Relaxed structures from a DFT study of interstitial O near the interface of SiO2 on Si3N4

They can include metastable forms and reference structures, such as a clean host or a free molecule. Learned potentials proposed many of the starting structures, and made any amorphous part.

A periodic cell (H11N81O76Si97), relaxed in HSE06:
265
Lattice="11.3 0 0 0 11.3 0 0.0291 0.0511 25.4063" pbc="T T T"
O 6.317 10.135 0.136
Si 6.893 8.619 0.239
N 1.808 6.455 0.337
Si 3.246 9.712 0.302
O 10.516 10.59 0.35
O 8.999 5.913 0.381
N 10.746 7.862 0.437
Si 9.649 2.239 0.701
O 5.01 5.905 0.799
N 4.211 8.352 0.809
O 11.102 2.933 0.938
N 1.699 9.261 0.859
Si 1.173 2.015 1.079
Si 6.139 4.781 1.093
N 3.798 11.133 1.086
N 8.32 3.088 1.3
Si 3.496 3.825 1.339
Si 5.529 10.901 1.285
Si 10.026 6.617 1.409
N 6.287 1.027 1.63
O 2.569 2.543 1.708
N 5.103 3.502 1.739
N 9.278 0.867 1.845
N 6.645 7.959 1.817
Si 10.635 11.131 1.905
N 11.214 5.503 1.997
Si 1.534 6.128 1.957
Si 7.792 1.592 2.087
N 0.692 0.881 2.232
N 2.73 4.968 2.334
N 7.125 5.274 2.429
Si 5.05 8.407 2.362
Si 1.322 9.193 2.558
Si 5.535 2.145 2.732
Si 8.049 3.889 2.805
N 5.22 10.044 2.799
Si 7.408 6.918 2.935
N 9.162 7.119 2.879
H 10.293 9.047 2.933
N 11.003 9.766 2.859
Si 3.773 11.012 2.884
N 1.481 7.542 3.054
N 7.091 2.542 3.418
H 3.635 6.854 3.411
Si 10.985 4.625 3.456
N 2.393 10.183 3.504
N 4.324 1.257 3.64
N 4.399 7.465 3.648
N 0.88 3.435 3.736
N 9.5 3.851 3.742
Si 0.715 1.708 3.829
Si 2.384 4.244 3.841
H 9.747 1.928 4.099
N 10.468 1.313 4.44
Si 9.662 6.733 4.51
N 6.814 7.379 4.543
N 11.162 6.005 4.632
N 2.409 5.671 4.721
Si 1.342 6.924 4.697
N 1.968 1.155 4.889
N 3.431 3.532 4.986
Si 3.529 1.871 5.098
N 8.445 5.572 5.081
Si 5.231 7.192 5.116
Si 1.885 10.734 5.08
H 7.431 2.471 5.196
Si 9.031 4.044 5.455
N 0.32 10.454 5.662
Si 10.279 0.348 5.772
N 9.251 7.809 5.793
Si 7.783 6.864 5.876
N 8.065 2.737 5.959
Si 3.299 4.996 5.952
N 4.863 5.663 5.99
N 1.837 7.718 6.173
N 3.051 10.168 6.23
N 8.903 10.732 6.234
H 10.827 5.043 6.385
H 5.518 10.684 6.448
N 5.041 8.279 6.481
N 4.162 1.561 6.685
N 10.151 4.345 6.667
Si 3.338 8.541 6.743
Si 9.272 9.126 6.823
Si 4.242 11.16 6.98
N 10.722 0.88 7.315
N 6.997 6.57 7.342
N 2.272 5.196 7.364
Si 5.795 5.283 7.395
Si 0.352 10.672 7.371
Si 7.459 2.512 7.542
N 6.055 3.562 7.635
Si 1.806 6.822 7.71
N 7.676 9.191 7.664
Si 7.964 10.922 7.714
Si 6.319 8.155 7.753
N 6.785 0.901 7.898
N 10.722 9.305 7.876
N 1.626 0.249 8.149
Si 4.658 2.582 8.083
N 0.568 3.191 8.272
Si 10.231 3.822 8.253
N 3.138 7.735 8.277
Si 0.522 1.526 8.41
N 8.91 2.735 8.513
Si 1.938 4.098 8.629
N 4.186 10.888 8.698
N 4.896 5.558 8.802
N 3.252 3.128 8.886
N 0.552 6.965 8.908
Si 5.643 0.42 9.21
Si 0.148 8.612 9.232
N 8.875 11.166 9.154
Si 4.294 7.046 9.341
N 5.622 8.155 9.333
Si 2.571 10.983 9.459
Si 9.39 1.463 9.57
N 10.184 4.898 9.588
H 5.261 5.013 9.572
N 5.081 1.901 9.706
N 1.558 9.594 9.809
N 11.066 1.308 9.967
H 9.387 4.776 10.194
N 1.682 4.861 10.165
Si 0.217 5.77 10.193
N 6.463 10.687 10.238
Si 3.554 2.348 10.426
Si 8.042 11.156 10.641
N 2.382 1.048 10.695
Si 5.773 9.2 10.666
N 10.742 8.698 10.804
N 3.797 6.585 10.932
N 8.425 1.541 10.967
H 8.695 7.012 11.129
Si 2.922 5.1 11.322
Si 0.609 0.912 11.377
Si 0.976 9.28 11.377
N 4.196 9.439 11.366
N 3.701 3.573 11.708
N 11.123 6.269 11.833
Si 9.908 7.538 11.765
O 6.843 8.736 11.857
Si 3.532 7.925 11.956
N 0.883 10.71 12.243
N 8.585 10.709 12.228
N 1.844 8.094 12.256
Si 8.997 1.126 12.499
N 10.708 1.577 12.615
O 2.262 5.531 12.753
Si 1.117 6.669 12.911
Si 7.309 9.862 12.978
Si 4.517 9.927 13.056
N 5.921 10.903 13.116
O 5.529 4.856 13.219
Si 4.477 3.591 13.308
N 4.529 8.171 13.337
N 9.636 8.207 13.331
H 10.142 9.074 13.463
O 7.88 1.567 13.617
O 5.306 2.227 13.567
O 3.259 10.755 13.643
Si 1.651 10.657 13.766
Si 6.351 1.065 13.936
O 7.628 6.676 13.859
Si 0.06 1.824 14.153
Si 6.146 6.04 14.153
O 0.981 3.136 14.34
N 4.991 7.288 14.343
O 1.071 0.623 14.536
O 0.904 6.867 14.52
Si 8.459 7.929 14.541
O 3.483 3.724 14.62
N 7.492 9.37 14.646
O 1.232 9.403 14.664
O 10.154 1.815 15.21
O 6.364 0.527 15.481
Si 2.152 3.302 15.469
Si 1.462 8.051 15.494
O 6.377 5.375 15.597
O 4.913 9.594 15.614
Si 4.565 8.012 15.805
Si 6.419 10.222 15.79
O 9.072 7.747 16.022
O 2.988 7.836 15.982
O 2.393 1.899 16.29
O 1.525 4.401 16.526
Si 10.223 1.862 16.815
O 10.486 5.817 16.892
O 0.731 8.249 16.918
O 5.501 7.417 16.985
Si 6.37 6.042 17.058
O 8.77 1.409 17.305
O 10.506 3.343 17.331
Si 9.332 6.845 17.345
Si 1.739 0.868 17.406
O 0.132 0.954 17.358
Si 0.154 4.632 17.403
O 6.614 10.092 17.403
O 2.012 10.54 17.46
O 7.86 6.218 17.655
O 5.535 5.011 17.912
Si 1.257 9.236 18.114
O 4.836 2.671 18.461
Si 8.08 1.767 18.71
O 7.427 3.247 18.714
O 9.794 7.576 18.72
O 4.502 0.063 18.783
O 2.379 1.479 18.76
O 11.198 9.758 18.827
Si 6.013 10.776 18.754
Si 5.913 3.804 18.879
O 0.479 4.925 18.939
O 6.885 0.778 19.035
Si 3.935 1.539 19.181
O 2.154 8.34 19.162
Si 10.087 8.89 19.623
O 9.197 1.482 19.827
O 8.668 9.606 19.872
O 6.144 9.806 20.045
O 3.885 6.492 20.216
O 5.81 4.513 20.32
Si 0.747 4.893 20.521
Si 2.549 7.406 20.453
O 3.965 2.038 20.718
O 1.863 3.74 20.732
O 1.348 6.373 20.863
Si 7.479 9.818 20.964
Si 4.868 5.553 21.128
O 10.716 8.751 21.117
Si 9.057 0.969 21.356
O 10.686 4.512 21.365
Si 3.157 3.182 21.526
O 7.775 11.285 21.63
O 10.348 0.075 21.706
O 2.9 8.394 21.7
O 3.984 4.5 21.992
O 5.803 6.516 22.002
O 8.982 2.387 22.134
O 7.364 8.655 22.075
Si 10.938 9.962 22.199
O 1.215 10.262 22.409
Si 10.078 3.524 22.533
O 2.684 2.407 22.835
Si 6.844 7.351 22.9
O 11.316 2.64 23.047
Si 2.253 9.157 22.961
O 8.106 6.41 23.283
O 10.2 9.454 23.534
Si 1.445 2.905 23.706
O 9.383 4.299 23.774
O 1.484 4.585 23.751
O 1.315 8.115 23.782
O 3.703 6.521 24.015
O 3.288 9.771 24.057
N 6.142 7.756 24.405
Si 8.348 5.325 24.469
Si 2.563 5.481 24.583
H 9.546 1.791 24.743
O 1.549 1.86 24.938
O 6.932 4.73 25.034
Si 4.728 7.147 25.142
Si 9.987 9.269 25.114
O 3.372 4.215 25.195
Si 1.099 7.977 25.373
O 8.464 8.887 25.351

A periodic cell (H11N81O76Si97), relaxed in HSE06:
265
Lattice="11.3 0 0 0 11.3 0 0.0291 0.0511 25.4063" pbc="T T T"
O 6.313 10.142 0.144
N 1.806 6.462 0.345
Si 6.895 8.629 0.252
Si 3.238 9.718 0.31
O 10.526 10.596 0.333
O 8.974 5.948 0.389
N 10.737 7.87 0.434
Si 9.648 2.245 0.692
O 5.012 5.915 0.81
N 4.208 8.361 0.822
O 11.107 2.929 0.924
N 1.694 9.261 0.871
Si 1.181 2.016 1.065
Si 6.14 4.789 1.095
N 3.792 11.138 1.091
N 8.321 3.094 1.299
Si 3.495 3.83 1.342
Si 5.522 10.908 1.289
Si 10.02 6.628 1.413
N 6.282 1.034 1.627
O 2.572 2.544 1.706
N 5.103 3.51 1.742
N 9.277 0.869 1.832
N 6.646 7.968 1.831
Si 10.636 11.131 1.891
N 11.206 5.504 1.996
Si 1.528 6.127 1.964
Si 7.791 1.596 2.08
N 0.694 0.881 2.22
N 2.723 4.965 2.341
N 7.126 5.278 2.434
Si 5.05 8.416 2.375
Si 1.315 9.189 2.566
Si 5.533 2.15 2.732
Si 8.049 3.89 2.807
N 5.218 10.054 2.806
Si 7.41 6.92 2.946
N 9.163 7.122 2.892
H 10.284 9.055 2.942
N 10.997 9.77 2.853
Si 3.767 11.014 2.887
N 1.475 7.538 3.067
N 7.09 2.543 3.415
H 3.633 6.872 3.434
Si 10.985 4.613 3.452
N 2.391 10.178 3.507
N 4.319 1.26 3.638
N 0.879 3.421 3.737
N 9.503 3.836 3.741
N 4.404 7.475 3.668
Si 0.714 1.693 3.826
Si 2.381 4.234 3.848
H 9.742 1.89 4.104
N 10.47 1.282 4.444
Si 9.664 6.715 4.516
N 11.163 5.987 4.634
N 6.823 7.377 4.56
N 2.413 5.662 4.728
Si 1.341 6.911 4.709
N 1.962 1.136 4.896
N 3.422 3.516 4.999
Si 3.525 1.854 5.103
N 8.439 5.553 5.076
Si 5.241 7.184 5.132
Si 1.888 10.714 5.087
H 7.433 2.453 5.185
Si 9.03 4.024 5.453
N 0.322 10.414 5.666
Si 10.278 0.306 5.772
N 9.266 7.773 5.82
Si 7.789 6.842 5.889
N 8.068 2.708 5.95
Si 3.302 4.984 5.958
N 4.871 5.643 5.984
N 1.836 7.698 6.19
N 3.063 10.138 6.226
N 8.911 10.681 6.253
H 10.805 5.048 6.393
H 5.536 10.653 6.436
N 5.053 8.252 6.518
N 4.168 1.524 6.682
N 10.137 4.342 6.673
Si 3.344 8.515 6.756
Si 9.287 9.081 6.86
Si 4.263 11.123 6.973
N 10.716 0.836 7.319
N 2.269 5.176 7.37
Si 5.807 5.247 7.384
N 7.009 6.534 7.354
Si 0.349 10.631 7.373
Si 7.464 2.472 7.534
N 6.06 3.523 7.625
Si 1.807 6.8 7.728
N 7.688 9.146 7.698
Si 7.971 10.879 7.732
Si 6.331 8.112 7.795
N 6.792 0.857 7.906
N 10.741 9.271 7.92
N 1.626 0.208 8.133
Si 4.661 2.547 8.076
N 0.56 3.152 8.246
Si 10.229 3.796 8.25
N 3.147 7.71 8.286
Si 0.523 1.49 8.401
N 8.919 2.697 8.493
Si 1.926 4.06 8.615
N 4.197 10.839 8.697
N 4.904 5.525 8.782
N 3.247 3.093 8.87
N 0.566 6.945 8.941
Si 5.649 0.372 9.22
N 8.874 11.125 9.174
Si 4.295 7.001 9.345
Si 0.191 8.596 9.282
N 5.641 8.106 9.395
Si 2.575 10.959 9.433
Si 9.405 1.426 9.55
N 10.178 4.865 9.595
H 5.25 4.972 9.555
N 5.077 1.859 9.693
N 1.628 9.553 9.839
N 11.081 1.264 9.96
N 1.639 4.793 10.155
H 9.344 4.792 10.157
Si 0.206 5.741 10.211
N 6.46 10.649 10.276
Si 3.546 2.297 10.403
N 2.394 0.993 10.67
Si 8.042 11.159 10.665
Si 5.848 9.13 10.752
N 8.437 1.551 10.937
N 3.764 6.477 10.888
N 10.832 8.685 10.873
H 8.742 7.031 11.114
Si 2.883 5.015 11.295
Si 0.627 0.871 11.372
Si 1.097 9.23 11.428
N 4.343 9.224 11.601
N 3.641 3.491 11.687
Si 9.932 7.547 11.803
N 11.144 6.269 11.863
O 6.934 8.769 11.956
Si 3.656 7.69 12.07
N 1.974 8.046 12.346
N 0.936 10.684 12.257
N 8.612 10.764 12.258
Si 9.025 1.178 12.473
N 10.743 1.574 12.601
O 2.236 5.442 12.735
Si 1.158 6.631 12.938
O 5.468 4.821 13.05
Si 7.342 9.955 13.049
N 5.964 11.014 13.135
Si 4.583 10.007 13.151
Si 4.423 3.571 13.272
N 4.674 7.268 13.417
N 9.564 8.195 13.356
O 7.919 1.709 13.554
O 5.301 2.265 13.585
H 10.18 8.973 13.575
O 3.29 10.833 13.645
Si 1.687 10.684 13.781
Si 6.417 1.178 13.932
Si 5.89 6.135 13.908
O 7.381 6.849 13.992
N 4.813 8.536 14.081
Si 0.047 1.813 14.163
O 0.9 3.163 14.388
O 1.097 0.649 14.538
O 0.963 6.862 14.547
O 3.428 3.722 14.579
Si 8.375 8.026 14.587
O 1.274 9.422 14.674
N 7.521 9.534 14.736
O 10.131 1.71 15.21
O 5.858 5.522 15.405
O 6.525 0.732 15.495
Si 2.114 3.339 15.471
Si 1.519 8.068 15.5
Si 4.545 8.498 15.755
Si 6.523 10.457 15.908
O 3.066 7.915 15.975
O 9.131 7.876 16.003
O 4.918 10.057 15.964
O 2.354 1.946 16.303
O 1.521 4.465 16.522
O 5.583 7.675 16.705
Si 10.191 1.888 16.81
Si 6.229 6.185 16.825
O 10.473 5.887 16.883
O 0.781 8.248 16.919
O 10.47 3.409 17.193
O 7.782 6.217 17.299
Si 9.271 6.885 17.269
Si 1.713 0.93 17.438
O 0.106 1.033 17.426
O 8.742 1.487 17.354
Si 0.126 4.68 17.368
O 6.83 10.325 17.502
O 1.961 10.597 17.492
O 5.492 5.23 17.853
Si 1.219 9.272 18.115
O 4.801 2.846 18.384
O 7.403 3.412 18.622
O 4.542 0.206 18.709
Si 8.059 1.932 18.74
O 9.62 7.576 18.706
O 2.389 1.555 18.766
Si 5.888 3.986 18.781
O 11.11 9.731 18.767
Si 6.061 10.95 18.801
O 0.414 4.904 18.925
Si 3.96 1.672 19.124
O 6.85 0.99 19.167
O 2.118 8.416 19.187
Si 10.002 8.889 19.595
O 9.177 1.647 19.863
O 8.618 9.654 19.883
O 6.114 9.951 20.077
O 5.799 4.639 20.248
O 3.855 6.559 20.196
Si 2.513 7.452 20.45
Si 0.723 4.916 20.5
O 4.012 2.145 20.67
O 1.865 3.792 20.718
O 1.31 6.407 20.818
Si 7.452 9.889 20.992
Si 4.854 5.634 21.1
O 10.669 8.768 21.081
Si 9.054 1.034 21.363
O 10.68 4.536 21.372
Si 3.172 3.246 21.5
O 7.781 0.048 21.656
O 10.338 0.102 21.658
O 2.874 8.407 21.717
O 3.994 4.566 21.969
O 5.782 6.589 21.988
O 7.334 8.715 22.092
O 8.987 2.417 22.2
Si 10.903 9.978 22.166
O 1.181 10.266 22.396
Si 10.09 3.558 22.556
O 2.706 2.448 22.801
Si 6.831 7.394 22.902
O 0.033 2.668 23.049
Si 2.223 9.176 22.969
O 8.086 6.435 23.274
O 10.172 9.474 23.511
Si 1.47 2.928 23.692
O 1.5 4.608 23.742
O 9.407 4.35 23.793
O 1.293 8.128 23.792
O 3.704 6.541 24.026
O 3.261 9.788 24.065
N 6.141 7.771 24.42
Si 8.34 5.358 24.468
Si 2.568 5.498 24.589
H 9.538 1.806 24.732
O 1.578 1.881 24.924
O 6.931 4.745 25.034
Si 9.984 9.278 25.096
O 3.375 4.229 25.2
Si 4.729 7.16 25.154
Si 1.091 7.982 25.382
O 8.463 8.907 25.357

A periodic cell (H11N81O76Si97, charge -1, net moment 1 μB), relaxed in HSE06:
265
Lattice="11.3 0 0 0 11.3 0 0.0291 0.0511 25.4063" pbc="T T T"
O 6.287 10.137 0.121
Si 6.849 8.615 0.227
N 1.78 6.464 0.338
Si 3.201 9.725 0.283
O 10.48 10.584 0.327
O 9 5.89 0.354
N 10.71 7.866 0.438
Si 9.626 2.252 0.683
O 4.979 5.918 0.792
N 4.177 8.365 0.797
O 11.076 2.947 0.93
N 1.664 9.266 0.861
Si 1.147 2.025 1.051
Si 6.114 4.799 1.078
N 3.766 11.142 1.067
N 8.295 3.098 1.284
Si 3.469 3.836 1.325
Si 5.497 10.909 1.264
Si 9.998 6.614 1.4
N 6.26 1.035 1.607
O 2.543 2.55 1.683
N 5.079 3.514 1.721
N 9.255 0.876 1.822
N 6.608 7.961 1.815
Si 10.611 11.133 1.88
N 11.194 5.513 1.999
Si 1.514 6.138 1.96
Si 7.767 1.6 2.064
N 0.669 0.888 2.206
N 2.706 4.97 2.331
N 7.101 5.285 2.421
Si 5.017 8.419 2.357
Si 1.296 9.2 2.558
Si 5.511 2.155 2.711
Si 8.027 3.897 2.79
N 10.975 9.776 2.847
N 5.192 10.059 2.781
Si 7.383 6.928 2.939
N 9.137 7.118 2.879
H 10.266 9.056 2.921
Si 3.745 11.025 2.866
N 1.467 7.552 3.062
N 7.067 2.548 3.397
Si 10.968 4.632 3.454
H 3.61 6.891 3.459
N 2.372 10.192 3.495
N 4.299 1.27 3.618
N 0.861 3.436 3.735
N 9.477 3.863 3.73
N 4.388 7.495 3.673
Si 0.698 1.704 3.813
Si 2.366 4.248 3.84
H 9.725 1.91 4.092
N 10.451 1.294 4.422
Si 9.645 6.74 4.516
N 11.149 6.018 4.63
N 6.811 7.396 4.557
N 2.399 5.677 4.717
Si 1.335 6.934 4.71
N 1.952 1.154 4.88
N 3.418 3.538 4.982
Si 3.515 1.873 5.09
N 8.426 5.581 5.091
Si 5.231 7.22 5.141
Si 1.882 10.731 5.082
H 7.406 2.481 5.182
Si 9.013 4.047 5.445
N 0.314 10.434 5.653
Si 10.27 0.33 5.76
N 9.252 7.807 5.821
N 8.047 2.737 5.94
Si 3.296 5.007 5.947
Si 7.774 6.875 5.899
N 4.857 5.681 5.998
N 1.854 7.72 6.187
N 3.064 10.165 6.219
H 10.826 5.04 6.347
N 8.907 10.707 6.254
H 5.538 10.685 6.424
N 5.058 8.293 6.527
N 10.158 4.336 6.635
N 4.17 1.553 6.664
Si 3.35 8.546 6.773
Si 9.287 9.113 6.873
Si 4.266 11.154 6.964
N 10.723 0.881 7.288
N 2.271 5.203 7.354
Si 5.782 5.295 7.413
N 6.994 6.576 7.369
Si 0.344 10.67 7.36
Si 7.456 2.514 7.532
N 6.052 3.569 7.628
Si 1.825 6.827 7.726
N 7.688 9.185 7.713
Si 7.969 10.922 7.734
Si 6.324 8.158 7.825
N 6.783 0.899 7.894
N 10.75 9.314 7.927
N 1.623 0.244 8.111
Si 4.666 2.573 8.068
N 0.577 3.19 8.241
Si 10.245 3.827 8.226
N 3.163 7.727 8.302
Si 0.519 1.526 8.388
N 8.919 2.748 8.474
Si 1.945 4.097 8.611
N 4.197 10.878 8.687
N 3.258 3.126 8.85
N 4.897 5.575 8.826
N 0.578 6.994 8.918
Si 5.65 0.402 9.22
N 8.869 11.195 9.165
Si 0.234 8.648 9.287
Si 4.298 7.053 9.418
N 5.631 8.169 9.431
Si 2.572 11.019 9.419
Si 9.395 1.495 9.554
N 10.211 4.9 9.56
H 5.251 5.01 9.587
N 5.079 1.892 9.686
N 1.675 9.597 9.846
N 11.07 1.3 9.934
N 1.691 4.868 10.135
H 9.364 4.875 10.107
Si 0.235 5.785 10.179
N 6.471 10.679 10.261
Si 3.547 2.342 10.394
N 2.384 1.052 10.632
Si 8.047 11.228 10.662
Si 5.906 9.158 10.813
N 8.414 1.63 10.935
N 10.887 8.735 10.868
N 3.843 6.534 10.995
H 8.791 7.079 11.007
Si 2.906 5.072 11.324
Si 0.616 0.926 11.361
Si 1.148 9.29 11.454
N 3.647 3.528 11.676
Si 9.957 7.587 11.743
N 11.163 6.312 11.801
O 7.112 8.806 11.876
N 4.526 9.164 11.865
N 8.731 10.84 12.211
Si 3.753 7.674 12.285
N 0.902 10.75 12.251
N 2.037 8.102 12.377
Si 9.069 1.267 12.46
N 10.761 1.732 12.529
O 2.218 5.513 12.735
O 5.601 4.774 12.894
Si 1.136 6.705 12.903
Si 7.485 9.992 12.98
N 6.118 11.105 12.988
Si 4.492 3.597 13.237
N 9.59 8.193 13.298
Si 4.662 10.242 13.256
O 3.289 11.056 13.347
H 10.202 8.964 13.544
O 7.998 1.743 13.61
O 5.346 2.281 13.597
N 4.612 7.075 13.726
Si 1.733 10.873 13.759
Si 6.486 1.201 13.921
Si 5.974 6.001 13.885
O 7.412 6.804 13.862
Si 0.138 2.114 14.042
O 0.996 3.472 14.161
O 1.192 0.941 14.336
O 0.765 7.026 14.45
O 3.52 3.905 14.517
Si 8.396 7.962 14.505
N 7.609 9.489 14.623
O 1.316 9.616 14.679
N 4.914 9.556 14.823
O 10.277 2.116 15.143
Si 4.468 7.971 15.203
O 6.156 5.202 15.29
O 6.426 0.567 15.427
Si 2.124 3.611 15.364
Si 1.427 8.177 15.417
Si 6.311 10.23 15.588
O 2.964 7.815 15.714
O 9.071 7.724 15.949
O 3.058 0.236 16.091
O 2.183 2.325 16.274
O 5.484 7.387 16.344
O 1.511 4.79 16.369
Si 10.452 1.887 16.737
Si 6.224 5.978 16.701
O 10.322 5.686 16.884
O 0.739 8.24 16.863
O 0.255 0.769 17.024
Si 1.912 0.79 17.158
O 8.955 1.526 17.201
Si 9.197 6.764 17.248
O 6.202 9.949 17.186
O 7.693 6.157 17.349
Si 0.223 4.719 17.378
O 10.886 3.252 17.458
O 5.432 5.053 17.717
O 1.979 10.448 17.781
Si 1.163 9.162 18.162
O 4.785 2.718 18.396
Si 8.076 1.76 18.514
O 7.35 3.219 18.533
O 6.961 0.637 18.634
O 2.35 1.523 18.579
Si 5.904 10.747 18.573
Si 5.865 3.86 18.707
O 9.563 7.446 18.685
O 4.474 0.123 18.778
O 11.027 9.6 18.783
O 0.537 5.13 18.909
Si 3.855 1.582 19.076
O 1.966 8.182 19.216
Si 9.928 8.758 19.578
O 9.067 1.503 19.758
O 8.549 9.541 19.816
O 6.056 9.794 19.888
O 5.81 4.601 20.146
O 3.833 6.494 20.211
Si 0.704 4.901 20.492
Si 2.474 7.354 20.501
O 3.883 2.032 20.636
O 1.789 3.719 20.69
Si 7.343 9.811 20.858
Si 4.854 5.539 21.049
O 1.326 6.312 21.026
O 10.547 8.65 21.095
Si 8.945 0.945 21.261
O 10.615 4.472 21.28
Si 3.103 3.168 21.452
O 7.631 11.293 21.504
O 10.203 11.301 21.624
O 2.86 8.381 21.716
O 3.991 4.455 21.893
O 5.776 6.46 21.992
O 7.215 8.679 22.014
O 8.935 2.34 22.096
Si 10.81 9.895 22.127
O 1.091 10.203 22.336
Si 10.014 3.5 22.464
O 2.642 2.429 22.794
Si 6.78 7.362 22.864
Si 2.169 9.161 22.935
O 11.264 2.654 23.02
O 8.074 6.468 23.278
O 10.119 9.434 23.512
Si 1.4 2.916 23.664
O 9.307 4.302 23.691
O 1.441 4.593 23.748
O 1.256 8.119 23.788
O 3.66 6.526 24.004
O 3.193 9.802 24.039
Si 8.32 5.346 24.43
N 6.094 7.764 24.386
Si 2.52 5.489 24.573
H 9.527 1.811 24.723
O 1.508 1.877 24.907
O 6.907 4.759 25.02
Si 4.686 7.154 25.127
Si 9.943 9.261 25.094
O 3.342 4.231 25.184
Si 1.061 7.983 25.375
O 8.427 8.876 25.368
